Relaxed structures from a DFT study of these cases:
- an O vacancy with added N near the interface of amorphous Al2O3 on amorphous In3GaZn2O8
- an O vacancy near the interface of amorphous Al2O3 on amorphous In3GaZn2O8

They can include metastable forms and reference structures, such as a clean host or a free molecule. Learned potentials proposed many of the starting structures, and made any amorphous part.

A periodic cell (Al52Ga10In30NO157Zn20, charge +4, net moment 1 μB), relaxed in r2SCAN:
270
Lattice="11 0 0 0 11 0 0 0 26.1985" pbc="T T T"
O 0.379 10.091 0.197
O 7.55 9.428 0.268
In 8.342 3.513 0.384
In 2.586 3.732 0.586
Zn 6.889 0.175 0.746
Zn 3.598 0.384 0.73
O 5.602 7.122 0.681
Ga 5.774 5.232 1.048
O 6.018 3.189 1.113
In 3.515 7.453 1.118
In 9.401 9.107 1.118
O 9.249 5.189 1.177
O 1.352 7.743 1.191
O 3.88 5.201 1.444
In 0.15 6.002 1.371
Zn 0.051 2.509 1.583
O 3.32 9.7 1.674
O 9.2 2.298 1.85
O 3.35 2.043 1.909
Zn 1.405 9.787 1.896
O 1.105 4.02 2.244
O 5.868 0.043 2.431
O 0.878 0.883 2.499
O 9.4 7.549 2.578
O 8.909 10.51 2.598
In 5.49 2.061 2.694
O 6.519 5.513 2.806
Zn 8.467 5.761 2.872
O 4.086 7.378 3.181
Zn 4.053 4.814 3.338
Ga 10.417 0.143 3.405
Ga 2.363 1.615 3.45
In 4.257 9.581 3.542
O 0.733 6.527 3.579
O 0.413 9.519 3.646
Zn 8.938 2.632 3.719
O 7.217 1.885 4.048
Ga 10.492 7.855 3.989
O 4.749 3.265 4.143
In 7.277 10.694 4.147
O 9.55 4.434 4.17
In 0.736 4.492 4.296
Zn 2.515 7.041 4.318
In 6.02 6.971 4.303
O 3.264 0.269 4.365
O 6.045 9.023 4.364
O 10.025 1.227 4.803
O 1.663 2.6 4.845
O 2.84 5.199 4.759
O 8.003 6.729 5.089
O 2.974 8.645 5.319
Zn 1.258 9.43 5.461
O 8.601 9.848 5.581
In 5.982 2.535 5.675
O 10.681 8.045 5.82
O 6.096 0.433 5.963
In 8.803 5.009 6.015
Zn 4.054 0.412 6.127
O 5.155 6.663 6.226
Zn 1.256 1.607 6.434
O 0.696 4.888 6.412
In 2.744 4.136 6.545
In 9.623 0.244 6.626
O 4.072 2.349 6.609
O 7.069 3.976 6.641
In 8.552 8.083 6.688
O 9.351 2.979 6.883
O 0.742 10.707 6.875
Zn 0.379 6.63 7.066
In 4.006 8.138 7.147
N 10.381 2.391 7.242
Zn 5.81 5.306 7.396
O 9.375 6.285 7.59
O 4.22 10.206 7.632
O 1.753 7.834 7.848
O 1.867 2.669 7.924
In 6.422 10.739 7.942
O 7.065 8.687 7.998
O 8.403 0.643 8.244
O 4.051 4.684 8.176
Ga 0.87 9.462 8.314
O 5.938 1.742 8.741
In 3.91 2.504 8.731
In 7.659 2.89 8.813
O 10.104 9.185 8.803
O 6.759 4.898 9.103
O 4.404 7.958 9.247
Zn 8.624 5.613 9.308
In 0.346 3.09 9.36
O 9.39 3.83 9.633
Zn 2.24 7.487 9.817
O 10.943 1.119 9.918
O 1.815 9.613 9.872
In 3.96 10.025 9.863
O 3.355 0.995 10.021
In 6.555 8.186 10.002
O 6.104 10.283 10.107
In 9.2 0.081 10.165
In 4.781 5.199 10.172
O 8.484 7.217 10.4
Ga 10.13 8.08 10.362
O 1.91 3.792 10.45
Zn 1.559 0.433 10.642
O 0.472 6.877 10.559
O 4.641 3.201 10.707
Zn 5.901 1.492 10.828
O 7.919 1.681 10.792
O 3.168 6.354 11.087
O 5.986 6.514 11.238
O 9.816 9.55 11.511
Ga 3.059 2.788 11.66
In 1.406 5.343 11.878
O 3.716 9.549 12.005
In 9.001 2.916 12.064
Zn 7.843 6.437 12.17
O 2.031 1.363 12.26
O 10.758 3.941 12.349
In 4.482 7.506 12.347
O 5.25 1.272 12.647
O 7.855 4.587 12.598
O 6.253 8.659 12.613
Zn 5.445 10.39 12.844
O 2.922 4.147 12.879
O 9.975 1.327 13.22
Ga 9.893 9.011 13.296
O 8.678 7.606 13.489
Ga 0.786 1.458 13.57
In 2.417 9.475 13.63
O 0.591 8.397 13.694
O 0.809 5.69 13.948
O 3.357 7.539 14.011
Al 10.881 4.234 14.084
Ga 5.87 2.078 14.156
O 7.719 2.432 14.286
O 5.662 3.915 14.282
Al 7.476 4.271 14.297
Zn 3.843 4.541 14.412
O 1.286 10.981 14.536
In 7.11 8.55 14.565
O 0.866 2.91 14.688
O 6.316 10.492 14.657
O 9.382 9.954 14.816
Al 0.711 7.108 14.914
O 9.381 4.522 14.978
In 9.108 1.087 15.191
O 7.249 5.756 15.355
O 3.031 9.422 15.698
O 10.181 7.281 15.843
O 5.243 1.62 15.886
O 4.03 5.816 15.928
Al 8.947 5.997 15.937
Al 3.609 7.677 15.853
O 5.598 7.735 15.93
O 2.978 3.562 16.245
O 1.879 6.895 16.188
Al 1.788 10.564 16.233
Al 6.108 0.103 16.275
Al 9.743 8.987 16.301
Al 1.188 2.667 16.445
Al 5.749 5.912 16.403
O 8.057 8.513 16.614
O 10.351 2.088 16.652
Al 2.349 5.22 16.682
O 7.791 0.447 16.765
O 2.037 1.181 16.84
Al 4.533 2.923 16.906
O 0.265 9.758 16.918
O 0.615 4.325 17.051
O 5.722 4.23 17.215
Al 9.754 3.596 17.403
O 5.474 9.899 17.398
O 8.883 5.192 17.518
Al 6.522 8.333 17.482
O 8.02 2.92 17.824
O 3.819 7.813 17.834
O 6.608 6.462 17.968
Al 7.251 4.499 18.102
O 2.562 10.31 18.22
Al 7.898 1.259 18.329
Al 4.063 9.46 18.343
O 4.198 2.078 18.4
O 2.511 5.336 18.436
Al 0.808 9.659 18.648
Al 2.551 1.187 18.657
O 1.393 2.569 18.807
Al 2.686 7.004 18.899
Al 1.085 4.369 19.056
O 1.286 8.022 19.134
O 6.457 0.652 19.174
O 10.172 3.518 19.204
O 6.815 8.606 19.246
O 10.111 9.11 19.242
O 9.295 0.913 19.367
Al 10.861 1.864 19.547
O 0.723 0.199 19.592
O 0.036 5.754 19.55
Al 7.2 6.876 19.681
Al 10.632 7.463 19.815
Al 5.058 1.618 19.911
O 7.486 4.793 19.865
Al 9.395 5.045 20.001
O 8.92 6.843 20.064
O 4.516 9.428 20.146
Al 6.373 10.06 20.283
Al 9.467 10.378 20.256
O 3.349 0.958 20.362
O 3.436 6.838 20.482
O 1.851 4.279 20.841
O 5.879 2.917 20.921
O 5.927 6.462 20.877
O 7.962 10.235 21.09
O 0.401 1.913 21.298
Al 6.113 4.713 21.288
Al 4.799 7.826 21.278
O 5.554 0.44 21.398
Al 0.92 0.2 21.457
Al 2.936 5.505 21.494
Al 3.806 10.596 21.452
O 0.145 7.486 21.608
O 2.109 9.88 21.571
O 9.739 4.638 21.708
O 10.414 10.348 21.739
O 6.115 8.837 21.995
Al 1.403 3.087 22.055
Al 6.431 1.783 22.233
O 4.318 4.633 22.185
Al 1.751 8.275 22.429
Al 0.039 5.679 22.546
O 1.758 6.373 22.56
O 3.598 8.191 22.623
O 8.122 2.176 22.718
Al 7.555 9.527 22.651
O 7.144 4.812 22.813
O 2.78 2.405 22.979
Al 8.698 3.908 22.951
O 0.704 4.079 23.295
O 3.96 10.9 23.298
Al 10.451 9.997 23.449
O 0.983 0.416 23.451
Al 4.127 3.441 23.496
O 8.989 8.877 23.472
O 5.583 2.424 23.664
O 7.035 10.973 23.663
Al 2.63 0.867 23.871
O 10.019 6.01 23.895
O 0.743 8.799 23.878
Al 8.343 1.204 24.236
Al 6.562 5.725 24.241
O 4.992 6.365 24.169
Al 4.132 7.836 24.244
Al 5.372 10.728 24.353
Al 9.256 7.407 24.479
O 9.794 0.274 24.586
O 9.308 3.533 24.596
O 7.553 7.09 24.842
Al 0.036 3.937 24.907
O 5.335 9.043 24.867
O 4.025 3.411 25.281
Al 0.492 0.655 25.354
O 2.785 7.972 25.355
O 2.319 0.729 25.558
Al 5.711 2.605 25.558
O 6.632 4.574 25.579
O 7.477 1.761 25.677
Al 1.011 8.411 25.653
O 5.19 0.757 25.805
O 0.363 2.387 25.827
Al 6.533 8.16 25.84
O 1.052 4.972 25.928
O 10.241 7.794 25.896

A periodic cell (Al52Ga10In30NO157Zn20, charge +2, net moment 1 μB), relaxed in r2SCAN:
270
Lattice="11 0 0 0 11 0 0 0 26.1985" pbc="T T T"
O 7.583 9.421 0.249
O 0.393 10.136 0.199
In 8.362 3.513 0.374
In 2.582 3.765 0.546
Zn 6.899 0.158 0.723
Zn 3.585 0.398 0.707
O 5.638 7.127 0.652
Ga 5.794 5.246 1.044
O 6.056 3.202 1.109
In 3.552 7.481 1.117
In 9.439 9.151 1.107
O 9.251 5.205 1.159
O 1.388 7.785 1.19
O 3.903 5.216 1.433
In 0.148 6.064 1.358
Zn 0.085 2.538 1.562
O 3.336 9.732 1.676
O 3.35 2.064 1.849
O 9.233 2.314 1.842
Zn 1.42 9.819 1.908
O 1.118 4.062 2.227
O 5.901 0.02 2.416
O 0.915 0.921 2.511
O 9.444 7.559 2.537
In 5.493 2.03 2.647
O 8.932 10.533 2.61
O 6.523 5.532 2.815
Zn 8.479 5.778 2.866
O 4.121 7.412 3.178
Zn 4.084 4.801 3.329
Ga 10.439 0.196 3.405
Ga 2.425 1.676 3.444
In 4.282 9.597 3.543
O 0.751 6.574 3.579
O 0.398 9.549 3.644
Zn 8.942 2.681 3.703
O 7.23 1.891 3.999
Ga 10.477 7.873 3.997
O 4.634 3.159 4.081
O 9.562 4.474 4.16
In 7.3 10.706 4.159
O 3.324 0.317 4.336
In 0.743 4.54 4.262
Zn 2.546 7.072 4.309
In 6.078 6.976 4.362
O 6.069 9.042 4.381
O 2.875 5.231 4.748
O 10.083 1.317 4.791
O 1.685 2.66 4.825
O 8.114 6.841 5.063
O 2.939 8.703 5.297
Zn 1.222 9.492 5.466
In 6.008 2.585 5.61
O 8.638 9.947 5.63
O 10.698 8.061 5.825
O 6.13 0.487 5.973
In 8.794 5.024 6.02
Zn 4.058 0.479 6.114
O 6.839 4.358 6.087
O 5.118 6.769 6.234
Zn 0.95 1.748 6.358
O 0.693 4.885 6.384
In 2.738 4.08 6.485
O 4.145 2.398 6.606
In 9.569 0.426 6.66
In 8.619 8.149 6.718
O 0.686 10.73 6.884
O 8.995 3.024 7.028
Zn 0.385 6.624 7.052
In 3.946 8.201 7.135
Zn 5.732 5.321 7.331
N 10.198 2.491 7.401
O 9.388 6.294 7.609
O 4.207 10.262 7.63
O 1.857 2.612 7.839
O 1.736 7.848 7.846
In 6.399 10.748 7.948
O 7.064 8.7 7.985
O 4.001 4.693 8.161
O 8.364 0.593 8.345
Ga 0.828 9.481 8.294
In 3.881 2.49 8.704
O 5.923 1.738 8.78
O 10.081 9.134 8.809
In 7.714 2.797 8.927
O 6.762 4.798 8.962
In 0.28 3.085 9.249
O 4.362 7.987 9.236
Zn 8.584 5.578 9.279
Zn 2.22 7.49 9.807
O 9.335 3.848 9.86
O 1.782 9.628 9.857
In 3.926 10.042 9.87
O 3.316 1.016 10.039
O 10.879 1.14 9.986
In 6.525 8.172 9.957
In 4.759 5.175 10.115
O 6.067 10.256 10.127
In 9.175 0.044 10.234
O 1.84 3.749 10.41
O 8.451 7.188 10.39
Ga 10.106 8.038 10.354
Zn 1.507 0.441 10.638
O 0.468 6.865 10.577
O 4.605 3.196 10.696
Zn 5.861 1.502 10.852
O 7.89 1.636 10.877
O 3.148 6.326 11.061
O 5.967 6.485 11.169
O 9.803 9.498 11.531
Ga 3.001 2.762 11.614
In 1.387 5.31 11.867
In 9.054 2.96 12.001
O 3.705 9.521 12.002
Zn 7.82 6.416 12.156
O 2.015 1.329 12.275
In 4.459 7.466 12.319
O 10.795 3.939 12.407
O 7.843 4.569 12.608
O 6.231 8.592 12.63
O 5.245 1.229 12.669
Zn 5.453 10.346 12.838
O 2.905 4.114 12.853
O 9.965 1.34 13.237
Ga 9.888 8.969 13.317
O 8.666 7.571 13.494
Ga 0.779 1.434 13.592
In 2.418 9.453 13.638
O 0.592 8.367 13.703
O 0.85 5.661 13.985
O 3.365 7.518 14.008
Al 10.909 4.214 14.136
Ga 5.859 2.051 14.173
O 5.642 3.889 14.272
Al 7.468 4.238 14.302
O 7.693 2.413 14.354
Zn 3.813 4.49 14.406
In 7.095 8.502 14.576
O 1.285 10.952 14.554
O 0.88 2.873 14.724
O 6.316 10.452 14.662
O 9.387 9.931 14.827
Al 0.715 7.085 14.932
O 9.383 4.506 14.979
In 9.107 1.076 15.203
O 7.237 5.724 15.357
O 3.036 9.393 15.699
O 10.175 7.256 15.841
O 5.229 1.583 15.904
O 4.021 5.78 15.919
Al 8.939 5.971 15.938
Al 3.609 7.645 15.859
O 5.59 7.698 15.937
O 1.884 6.886 16.202
Al 6.11 0.07 16.281
O 2.977 3.534 16.266
Al 9.741 8.959 16.314
Al 1.792 10.529 16.255
Al 5.737 5.872 16.41
Al 1.191 2.646 16.49
O 8.052 8.476 16.614
O 10.347 2.071 16.679
Al 2.34 5.201 16.692
O 7.792 0.414 16.776
O 2.025 1.147 16.864
Al 4.519 2.881 16.936
O 0.265 9.721 16.931
O 0.61 4.32 17.035
O 5.714 4.192 17.227
Al 9.753 3.583 17.424
O 5.472 9.862 17.395
O 8.864 5.163 17.511
Al 6.516 8.296 17.488
O 8.015 2.889 17.837
O 3.827 7.772 17.85
O 6.598 6.43 17.971
Al 7.248 4.466 18.115
O 2.57 10.268 18.209
Al 7.896 1.229 18.342
O 4.182 2.031 18.426
O 2.521 5.319 18.439
Al 4.068 9.421 18.352
Al 2.518 1.14 18.693
Al 0.813 9.625 18.667
O 1.4 2.582 18.795
Al 2.692 6.977 18.94
Al 1.093 4.384 19.089
O 6.454 0.614 19.18
O 10.166 3.507 19.219
O 1.308 8.009 19.164
O 6.818 8.581 19.243
O 10.133 9.103 19.279
O 9.307 0.892 19.366
Al 10.865 1.862 19.542
O 0.022 5.756 19.498
O 0.768 0.215 19.559
Al 7.205 6.852 19.684
Al 5.045 1.563 19.935
O 7.489 4.762 19.872
Al 10.653 7.456 19.929
Al 9.413 5.061 20.013
O 8.909 6.835 20.059
O 4.522 9.391 20.145
Al 6.373 10.021 20.3
Al 9.465 10.366 20.27
O 3.339 0.897 20.39
O 3.436 6.81 20.525
O 5.889 2.869 20.918
O 1.863 4.315 20.867
O 5.929 6.432 20.866
O 7.963 10.229 21.094
O 0.428 1.918 21.276
Al 6.116 4.679 21.283
Al 4.816 7.798 21.284
Al 0.938 0.201 21.449
O 5.551 0.394 21.408
Al 3.777 10.504 21.484
Al 2.954 5.512 21.605
O 0.15 7.449 21.643
O 2.069 9.842 21.56
O 9.767 4.693 21.725
O 10.402 10.412 21.746
O 6.159 8.802 21.977
Al 1.404 3.099 22.056
Al 6.452 1.736 22.228
O 4.373 4.602 22.184
Al 1.709 8.162 22.396
Al 0.157 5.776 22.544
O 3.632 8.284 22.589
O 8.144 2.168 22.687
Al 7.582 9.512 22.657
O 7.164 4.798 22.798
O 1.932 6.325 22.779
Al 8.725 3.902 22.912
O 2.797 2.407 22.959
O 0.7 4.066 23.284
O 3.958 10.903 23.316
O 0.993 0.43 23.441
Al 10.483 9.996 23.44
Al 4.153 3.416 23.483
O 9.016 8.872 23.487
O 7.054 10.985 23.645
O 5.605 2.392 23.66
Al 2.632 0.882 23.861
O 0.764 8.805 23.89
O 10.16 5.967 23.992
O 5.044 6.424 24.113
Al 8.369 1.227 24.221
Al 6.586 5.724 24.215
Al 4.142 7.871 24.207
Al 5.389 10.749 24.347
Al 9.33 7.387 24.476
O 9.809 0.287 24.578
O 9.283 3.542 24.576
O 7.614 7.064 24.824
O 5.384 9.056 24.839
Al 10.992 4.092 24.87
Al 0.486 0.72 25.34
O 4.05 3.422 25.265
O 2.839 8.035 25.368
O 2.311 0.789 25.548
Al 5.735 2.622 25.551
O 6.625 4.574 25.558
Al 1.052 8.445 25.649
O 7.493 1.759 25.668
O 5.204 0.764 25.808
O 0.349 2.465 25.801
Al 6.576 8.15 25.799
O 1.07 5.034 25.933
O 10.278 7.812 25.911

A periodic cell (Al52Ga10In30NO157Zn20, charge +3), relaxed in r2SCAN:
270
Lattice="11 0 0 0 11 0 0 0 26.1985" pbc="T T T"
O 0.406 10.134 0.177
O 7.552 9.41 0.267
In 8.371 3.5 0.354
In 2.582 3.729 0.536
Zn 6.874 0.151 0.741
Zn 3.594 0.43 0.725
O 5.637 7.113 0.655
Ga 5.794 5.231 1.03
O 6.055 3.19 1.121
O 9.303 5.186 1.123
In 3.558 7.475 1.088
In 9.409 9.117 1.107
O 1.396 7.783 1.185
O 3.901 5.198 1.422
In 0.191 6.041 1.351
Zn 0.048 2.546 1.543
O 3.35 9.744 1.666
O 3.4 2.076 1.945
O 9.202 2.319 1.868
Zn 1.429 9.806 1.867
O 1.123 4.024 2.238
O 5.897 0.06 2.464
O 0.898 0.905 2.461
O 9.391 7.554 2.587
O 8.92 10.503 2.601
In 5.544 2.087 2.723
O 6.559 5.537 2.789
Zn 8.5 5.743 2.806
O 4.123 7.412 3.153
Zn 4.058 4.779 3.295
Ga 10.44 0.161 3.362
Ga 2.362 1.62 3.435
In 4.293 9.606 3.524
O 0.755 6.55 3.552
O 0.43 9.531 3.624
Zn 8.97 2.663 3.739
Ga 10.508 7.868 3.974
O 7.261 1.884 4.097
O 4.855 3.325 4.182
O 9.536 4.5 4.165
In 7.313 10.695 4.169
In 0.736 4.51 4.265
Zn 2.551 7.041 4.275
In 6.042 6.978 4.293
O 3.229 0.255 4.376
O 6.065 9.033 4.383
O 2.856 5.193 4.704
O 10.075 1.247 4.753
O 1.683 2.611 4.842
O 7.975 6.785 5.189
O 3.005 8.621 5.318
Zn 1.296 9.428 5.421
In 6.018 2.522 5.721
O 8.613 9.921 5.662
O 10.692 8.056 5.805
O 6.081 0.423 5.969
In 8.818 5.079 6.04
Zn 4.057 0.391 6.123
O 5.16 6.62 6.217
Zn 1.314 1.535 6.394
O 0.748 4.939 6.364
In 2.756 4.124 6.487
In 9.685 0.346 6.62
O 4.07 2.333 6.604
O 9.775 3.133 6.578
O 7.218 3.859 6.75
In 8.598 8.147 6.753
O 0.795 10.67 6.858
Zn 0.396 6.648 7.056
In 4.021 8.115 7.147
N 10.348 2.412 7.383
Zn 5.832 5.278 7.385
O 9.411 6.327 7.636
O 4.221 10.188 7.632
O 1.795 2.674 7.848
O 1.77 7.826 7.854
In 6.424 10.754 7.95
O 4.043 4.66 8.148
O 7.089 8.726 8.06
O 8.397 0.743 8.236
Ga 0.87 9.447 8.298
O 5.89 1.743 8.748
In 3.856 2.507 8.722
O 10.095 9.181 8.78
In 7.603 2.901 8.872
O 6.711 4.936 9.103
Zn 8.591 5.636 9.315
O 4.411 7.955 9.254
In 0.268 3.094 9.358
O 9.303 3.856 9.684
Zn 2.213 7.486 9.82
O 1.788 9.602 9.874
In 3.931 10.023 9.853
O 3.297 0.991 9.992
O 10.907 1.121 9.954
In 6.533 8.214 10.06
O 6.067 10.317 10.121
In 9.165 0.091 10.16
In 4.755 5.202 10.161
O 1.876 3.771 10.413
O 8.457 7.23 10.415
Ga 10.107 8.085 10.352
O 0.442 6.874 10.551
Zn 1.519 0.418 10.654
O 4.601 3.198 10.695
Zn 5.854 1.467 10.836
O 7.875 1.663 10.821
O 3.14 6.346 11.072
O 5.956 6.501 11.259
O 9.791 9.555 11.5
Ga 3.022 2.781 11.653
In 1.377 5.33 11.857
O 3.683 9.542 12.001
In 8.973 2.899 12.081
Zn 7.824 6.416 12.174
O 2.009 1.352 12.265
O 10.745 3.915 12.33
In 4.453 7.497 12.349
O 7.806 4.565 12.573
O 6.229 8.672 12.583
O 5.199 1.27 12.656
O 2.896 4.146 12.864
Zn 5.404 10.389 12.852
O 9.956 1.319 13.236
Ga 9.866 9.013 13.292
O 8.643 7.613 13.47
Ga 0.77 1.442 13.585
In 2.394 9.466 13.643
O 0.565 8.392 13.679
O 0.777 5.687 13.914
O 3.334 7.529 14.009
Al 10.866 4.222 14.067
Ga 5.836 2.066 14.167
O 7.688 2.417 14.279
O 5.628 3.902 14.27
Al 7.443 4.261 14.281
Zn 3.803 4.511 14.423
In 7.08 8.539 14.562
O 1.275 10.974 14.557
O 0.855 2.907 14.685
O 6.284 10.482 14.658
O 9.366 9.948 14.817
O 9.345 4.526 14.908
Al 0.683 7.095 14.897
In 9.082 1.082 15.207
O 7.218 5.747 15.332
O 3.01 9.403 15.697
O 10.149 7.264 15.814
O 5.215 1.605 15.898
O 4.008 5.799 15.927
Al 8.924 5.969 15.91
Al 3.584 7.656 15.863
O 5.575 7.72 15.922
O 2.961 3.548 16.247
O 1.853 6.876 16.164
Al 6.084 0.087 16.285
Al 9.725 8.967 16.302
Al 1.776 10.545 16.266
Al 5.728 5.892 16.404
Al 1.166 2.663 16.451
O 10.327 2.091 16.647
O 8.032 8.509 16.601
Al 2.316 5.209 16.693
O 7.767 0.433 16.772
O 1.994 1.173 16.863
Al 4.503 2.9 16.935
O 0.242 9.732 16.929
O 0.595 4.317 17.038
O 5.706 4.206 17.215
Al 9.743 3.58 17.445
O 5.449 9.875 17.392
O 8.85 5.154 17.474
Al 6.504 8.315 17.481
O 8.003 2.89 17.842
O 3.797 7.786 17.84
O 6.593 6.446 17.957
Al 7.239 4.471 18.106
O 2.547 10.286 18.198
Al 7.88 1.232 18.35
O 4.167 2.044 18.422
O 2.504 5.327 18.436
Al 4.045 9.434 18.352
Al 2.5 1.157 18.695
Al 0.791 9.633 18.669
O 1.384 2.588 18.829
Al 2.677 6.984 18.942
Al 1.086 4.387 19.099
O 6.438 0.616 19.183
O 10.146 3.509 19.234
O 1.293 8.016 19.161
O 6.805 8.591 19.237
O 10.119 9.107 19.287
O 9.295 0.898 19.371
O 0.007 5.756 19.5
O 0.75 0.216 19.574
Al 10.853 1.867 19.568
Al 7.195 6.861 19.675
Al 5.029 1.567 19.932
O 7.481 4.769 19.862
Al 10.641 7.459 19.93
Al 9.4 5.067 20.03
O 8.896 6.839 20.06
O 4.507 9.396 20.142
Al 6.362 10.025 20.302
Al 9.459 10.373 20.279
O 3.33 0.9 20.387
O 3.426 6.813 20.52
O 5.878 2.872 20.913
O 1.855 4.324 20.873
O 5.918 6.435 20.855
O 7.953 10.232 21.098
O 0.418 1.917 21.302
Al 6.106 4.684 21.274
Al 4.807 7.803 21.269
O 5.536 0.395 21.415
Al 0.929 0.201 21.461
Al 3.767 10.509 21.491
Al 2.952 5.517 21.607
O 0.145 7.444 21.642
O 2.061 9.846 21.571
O 9.753 4.704 21.742
O 10.393 10.416 21.761
O 6.151 8.799 21.969
Al 1.407 3.102 22.061
Al 6.437 1.741 22.221
O 4.37 4.606 22.188
Al 1.703 8.163 22.394
Al 0.165 5.775 22.544
O 3.63 8.284 22.582
O 8.132 2.15 22.69
Al 7.576 9.498 22.654
O 7.152 4.789 22.79
O 1.936 6.332 22.782
Al 8.707 3.882 22.903
O 2.799 2.411 22.964
O 0.704 4.072 23.284
O 3.945 10.903 23.333
O 0.997 0.425 23.475
Al 4.155 3.419 23.486
O 9.008 8.857 23.491
Al 10.473 9.989 23.451
O 5.602 2.386 23.664
O 7.045 10.959 23.655
Al 2.633 0.899 23.886
O 0.751 8.793 23.887
O 10.212 5.97 24.026
O 5.043 6.416 24.132
Al 8.346 1.192 24.217
Al 6.585 5.71 24.212
Al 4.136 7.862 24.195
Al 5.381 10.735 24.351
Al 9.336 7.376 24.48
O 9.796 0.278 24.583
O 9.267 3.578 24.568
O 7.62 7.045 24.829
O 5.374 9.043 24.837
Al 10.973 4.144 24.857
Al 0.474 0.737 25.335
O 4.058 3.41 25.273
O 2.832 8.036 25.358
O 2.31 0.872 25.583
Al 5.739 2.609 25.555
O 6.624 4.558 25.559
Al 1.047 8.447 25.639
O 7.491 1.749 25.669
O 5.205 0.753 25.818
O 0.299 2.481 25.798
Al 6.566 8.134 25.789
O 1.102 5.023 25.935
O 10.272 7.808 25.925
